Relaxed surfaces of SiHfAs (P4/nmm)

Miller indices refer to the conventional cell with roughly a = 3.6 Å, c = 8.1 Å. A slab's termination, or an adsorbate's site, needn't be the most stable one. Unless it was free, the lattice is the bulk crystal's, which may come from another functional.

A (111) slab (10 As, 10 Hf and 10 Si atoms), relaxed in r2SCAN:
30
Lattice="5.0687 0 0 2.5344 8.6342 0 0 0 27.1137" pbc="T T F"
As 3.801 5.72 7.451
Si 3.801 8.025 8.05
Hf 6.336 6.309 8.275
As 3.802 2.596 9.446
Hf 1.267 1.759 9.507
As 6.336 4.507 10.049
Si 2.465 7.958 10.074
Si 5.137 7.958 10.074
Hf 3.801 5.487 10.428
Hf 3.801 1.023 11.818
As 1.267 1.892 12.127
Si 2.554 7.145 12.362
Si 5.049 7.145 12.362
As 3.802 3.798 12.569
Hf 6.336 4.713 12.862
Hf 1.267 0.201 14.252
As 3.802 1.117 14.545
Si 2.515 6.404 14.751
Si 5.088 6.404 14.751
As 1.267 3.023 14.987
Hf 3.802 3.892 15.296
Hf 6.336 8.062 16.686
Si 2.603 5.591 17.04
Si 5 5.591 17.04
As 1.267 0.408 17.064
Hf 1.267 3.155 17.607
As 3.802 2.319 17.667
Hf 3.802 7.24 18.839
Si 6.336 5.524 19.064
As 6.336 7.829 19.663

A (302) slab (18 As, 18 Hf and 18 Si atoms), relaxed in r2SCAN:
54
Lattice="3.5841 0 0 0 25.7785 0 0 0 26.4363" pbc="T T F"
As 1.723 3.324 7.496
Hf 3.515 5.302 8.411
Si 3.515 24.814 8.371
As 1.723 20.251 8.574
Si 1.723 7.339 8.9
Hf 1.723 1.064 9.065
Si 3.515 15.907 9.4
Hf 3.515 22.305 9.483
As 1.723 11.312 9.633
As 1.723 3.965 9.838
Si 1.723 24.325 9.995
Hf 1.723 17.961 10.092
Si 3.515 6.932 10.543
Hf 3.515 13.407 10.526
As 1.723 20.899 10.894
As 3.515 1.546 10.966
Si 1.723 15.431 11.025
Hf 1.723 8.994 11.091
Hf 3.515 4.301 11.84
Si 3.515 23.794 11.826
As 1.723 11.978 11.934
As 3.515 18.438 11.987
Si 1.723 6.405 12.316
Hf 1.723 0.09 12.43
Si 3.515 14.901 12.857
Hf 3.515 21.186 12.9
As 3.515 9.528 13.028
As 1.723 2.856 13.33
Hf 1.723 16.977 13.457
Si 1.723 23.262 13.501
Hf 3.515 12.294 13.928
Si 3.515 5.979 14.041
As 3.515 0.406 14.423
As 1.723 19.725 14.37
Hf 1.723 8.083 14.518
Si 1.723 14.369 14.532
Hf 3.515 3.39 15.267
Si 3.515 22.732 15.333
As 1.723 10.838 15.392
As 3.515 17.263 15.464
Si 1.723 5.452 15.814
Hf 1.723 24.756 15.831
Hf 3.515 20.202 16.266
Si 3.515 13.838 16.363
As 3.515 8.419 16.52
As 3.515 1.072 16.724
Hf 1.723 15.857 16.874
Si 1.723 22.256 16.957
Hf 3.515 11.32 17.293
Si 3.515 5.045 17.457
As 3.515 17.911 17.783
Hf 1.723 7.083 17.947
Si 1.723 13.349 17.986
As 3.515 9.06 18.862

A (113) slab (12 As, 12 Hf and 12 Si atoms), relaxed in r2SCAN:
36
Lattice="5.0687 0 0 2.5344 11.2221 0 0 0 26.747" pbc="T T F"
As 1.267 3.886 7.582
Hf 3.801 3.72 8.415
As 6.336 8.712 8.815
Si 2.504 6.063 8.964
Si 5.098 6.062 8.964
As 3.802 1.267 9.216
Hf 3.801 8.497 9.499
Hf 1.267 2.079 10.001
Si 2.553 4.373 10.768
Si 5.049 4.373 10.768
As 3.802 10.745 10.998
Hf 6.336 6.743 11.288
Hf 3.802 0.251 11.778
As 3.801 7.379 11.823
Si 2.525 2.632 12.498
Si 5.078 2.632 12.498
As 6.336 9.026 12.96
Hf 3.802 5.031 13.16
Hf 3.802 9.747 13.587
As 6.336 5.752 13.787
Si 2.544 0.924 14.249
Si 5.06 0.924 14.249
As 3.802 7.399 14.924
Hf 1.267 3.306 14.969
Hf 6.336 8.035 15.459
As 3.801 4.033 15.749
Si 2.554 10.406 15.979
Si 5.05 10.405 15.979
Hf 3.802 1.477 16.745
Hf 3.802 6.281 17.248
As 1.267 2.289 17.531
Si 2.505 8.716 17.783
Si 5.099 8.716 17.783
As 6.336 6.066 17.932
Hf 3.802 11.059 18.332
As 6.336 10.892 19.165

A (111) slab (10 As, 10 Hf and 10 Si atoms), relaxed in r2SCAN:
30
Lattice="5.0687 0 0 2.5344 8.6342 0 0 0 25.8354" pbc="T T F"
As 3.802 1.758 7.158
Hf 1.267 1.898 7.8
As 6.336 4.636 8.063
Si 2.522 7.933 8.115
Si 5.082 7.933 8.115
Hf 3.802 5.464 8.66
Hf 3.802 0.987 9.991
As 1.267 1.903 10.346
Si 2.553 7.186 10.497
Si 5.05 7.186 10.497
As 3.802 3.768 10.703
Hf 6.336 4.73 10.971
Hf 1.267 0.205 12.427
As 3.802 1.087 12.694
Si 2.523 6.403 12.918
Si 5.08 6.403 12.918
As 1.267 3.084 13.141
Hf 3.802 3.966 13.408
Hf 6.336 8.075 14.865
As 1.267 0.403 15.132
Si 2.553 5.619 15.339
Si 5.05 5.619 15.339
As 3.802 2.268 15.489
Hf 1.267 3.184 15.844
Hf 3.802 7.341 17.175
Si 2.522 4.872 17.72
Si 5.082 4.872 17.72
As 6.336 8.169 17.772
Hf 3.802 2.273 18.035
As 1.267 2.412 18.677

A (213) slab (16 As, 16 Hf and 16 Si atoms), relaxed in r2SCAN:
48
Lattice="8.0144 0 0 -1.6029 9.5525 0 0 0 25.3874" pbc="T T F"
As 7.069 4.73 7.197
Si 0.175 0.032 7.467
As 3.364 3.075 7.837
Hf 0.805 2.642 7.923
Hf 0.015 7.207 8.097
Si 2.385 0.41 8.37
As 2.508 7.201 8.5
Si 4.767 0.843 8.944
Hf 5.621 3.463 9.227
As 0.074 4.746 9.413
Hf 4.81 8.112 9.359
Si 7.237 1.192 9.543
Si 1.575 1.594 10.363
Hf 2.476 4.219 10.489
As -0.791 7.667 10.495
As 4.805 5.571 10.62
Hf 1.616 8.898 10.728
Si 4.025 1.983 11.006
Si 6.4 2.418 11.676
As 4.019 8.48 11.832
Hf -0.829 5.107 11.938
Hf -0.004 0.149 12.138
As 1.598 6.349 12.083
Si 0.809 2.83 12.35
Si 3.198 3.222 13.037
Hf 4.011 5.902 13.249
As 0.806 9.255 13.304
Hf 4.836 0.944 13.449
As 6.399 7.124 13.556
Si 5.622 3.633 13.711
Si -0.018 4.069 14.381
Hf 0.788 6.706 14.659
As 7.217 0.48 14.768
Hf 1.531 1.833 14.899
As 3.195 7.937 14.893
Si 2.432 4.458 15.024
Si 4.785 4.86 15.844
As 3.933 1.306 15.974
Hf 5.609 7.492 16.029
Hf 6.4 2.589 16.16
Si -0.76 5.208 16.444
As -0.104 8.403 16.888
Si 1.622 5.641 17.018
Hf 2.389 8.397 17.291
Hf 3.202 3.41 17.465
As 0.643 2.977 17.551
Si 3.832 6.019 17.92
As 4.953 1.322 18.19

A (112) slab (10 As, 10 Hf and 10 Si atoms), relaxed in r2SCAN:
30
Lattice="5.0687 0 0 0 9.686 0 0 0 24.7931" pbc="T T F"
As 1.267 4.671 7.343
As 1.267 9.657 7.708
Hf 3.802 4.758 8.151
Si 0.036 7.12 8.312
Si 2.499 7.12 8.312
Hf 3.802 9.598 8.425
As 3.802 2.444 9.39
Hf 1.267 3.349 10.073
Si 2.563 5.768 10.383
Si 5.04 5.768 10.383
Hf 1.267 8.192 10.499
As 3.802 8.931 10.907
As 1.267 1.105 11.633
Hf 3.802 1.915 12.165
Si 0.012 4.381 12.397
Si 2.522 4.381 12.397
Hf 3.802 6.847 12.628
As 1.267 7.658 13.16
As 3.802 9.517 13.886
Hf 1.267 0.57 14.294
Si 2.563 2.994 14.41
Si 5.04 2.994 14.41
Hf 1.267 5.413 14.72
As 3.802 6.319 15.403
Hf 3.802 8.85 16.368
Si 0.036 1.642 16.481
Si 2.499 1.642 16.481
Hf 3.802 4.004 16.642
As 1.267 8.791 17.085
As 1.267 4.091 17.45

A (212) slab (14 As, 14 Hf and 14 Si atoms), relaxed in r2SCAN:
42
Lattice="8.0144 0 0 1.6029 8.8546 0 0 0 24.7945" pbc="T T F"
As 8.717 5.837 7.233
As 5.064 4.019 7.643
Si 3.712 1.319 7.736
Hf 2.487 3.727 7.72
Si 6.199 1.606 8.302
Hf 1.579 8.27 8.427
As 4.108 8.044 8.814
Si 0.778 2.038 9.009
Hf 7.254 4.323 9.069
As 1.748 5.638 9.429
Si 3.173 2.314 9.894
Hf 4.693 0.006 10.017
Hf 4.111 4.822 10.428
Si 5.622 2.544 10.576
As 6.429 6.143 10.779
As 8.81 8.292 10.869
Hf 1.597 0.586 11.34
Si 8.023 2.882 11.276
Si 2.396 3.212 12.047
Hf 8.792 5.509 11.971
As 3.241 6.704 12.236
As 5.575 8.824 12.559
Si 4.817 3.461 12.747
Hf 6.435 1.165 12.824
Si 7.204 3.792 13.519
Hf 5.616 6.088 13.454
As 8.02 7.236 13.926
As 0.784 0.53 14.016
Si 1.59 4.129 14.218
Hf 3.102 1.851 14.366
Hf 2.52 6.668 14.777
Si 4.04 4.36 14.901
As 5.465 1.035 15.366
Hf 7.974 2.351 15.725
Si 6.435 4.635 15.786
As 4.708 7.484 15.98
Hf 7.237 7.258 16.367
Si 1.014 5.068 16.492
Hf 4.726 2.947 17.074
Si 3.501 5.355 17.059
As 2.149 2.654 17.152
As 6.51 0.837 17.561
